Relaxed point defects in TaCu3S4 (P-43m)

Each is one defect in a periodic cell, named by the atoms that it adds and removes. Nearby atoms may have rearranged, and its site needn't be the most stable one. Unless it was free, the lattice is the bulk crystal's, which may come from another functional.

One S vacancy (Cu24S31Ta8), relaxed in r2SCAN+rVV10:
63
Lattice="10.8955 0 0 0 10.8955 0 10.8955 10.8955 10.8955" pbc="T T T"
Cu 11.221 8.43 0.347
Cu 8.471 11.18 0.347
Ta 11.216 11.175 0.342
Ta 11.322 5.652 0.448
Ta 5.693 11.281 0.448
Cu 5.801 3.093 0.459
Cu 8.593 5.673 0.497
Cu 3.134 5.76 0.459
Ta 5.853 5.812 0.462
Cu 5.714 8.552 0.497
Cu 11.834 2.772 0.96
Cu 2.813 11.793 0.96
S 9.898 9.857 1.642
S 12.597 7.096 1.722
S 7.137 12.556 1.722
S 10.076 4.299 1.828
S 4.538 4.497 1.833
S 7.198 7.157 1.762
S 4.34 10.034 1.828
Cu 11.834 11.793 2.834
Cu 5.889 5.848 3.184
Cu 11.334 5.76 3.155
Cu 5.801 11.293 3.155
S 12.703 10.034 4.361
S 10.076 12.662 4.361
S 10.006 7.118 4.511
S 7.159 9.965 4.511
S 15.445 7.175 4.571
S 15.433 12.666 4.559
S 7.216 15.404 4.571
S 12.707 15.392 4.559
Cu 11.372 8.552 5.735
Cu 8.593 11.331 5.735
Ta 11.322 11.281 5.714
Cu 14.029 11.293 5.822
Cu 11.334 13.988 5.822
Cu 16.77 8.57 5.895
Ta 16.748 11.296 5.874
Cu 16.784 14.017 5.91
Cu 8.611 16.728 5.895
Ta 11.337 16.707 5.874
Cu 14.058 16.743 5.91
Ta 16.779 16.738 5.904
S 9.966 9.925 6.998
S 15.385 9.965 7.18
S 12.597 12.556 7.158
S 18.094 12.595 7.219
S 10.006 15.344 7.18
S 15.445 15.404 7.237
S 12.637 18.053 7.219
S 18.111 18.07 7.237
Cu 11.221 11.18 8.492
Cu 16.61 11.331 8.614
Cu 11.372 16.569 8.614
Cu 16.77 16.728 8.632
S 20.794 12.476 9.919
S 12.517 20.753 9.919
S 18.055 15.344 10.027
S 20.861 17.831 9.987
S 15.385 18.014 10.027
S 17.872 20.82 9.987
S 15.235 12.662 10.097
S 12.703 15.194 10.097
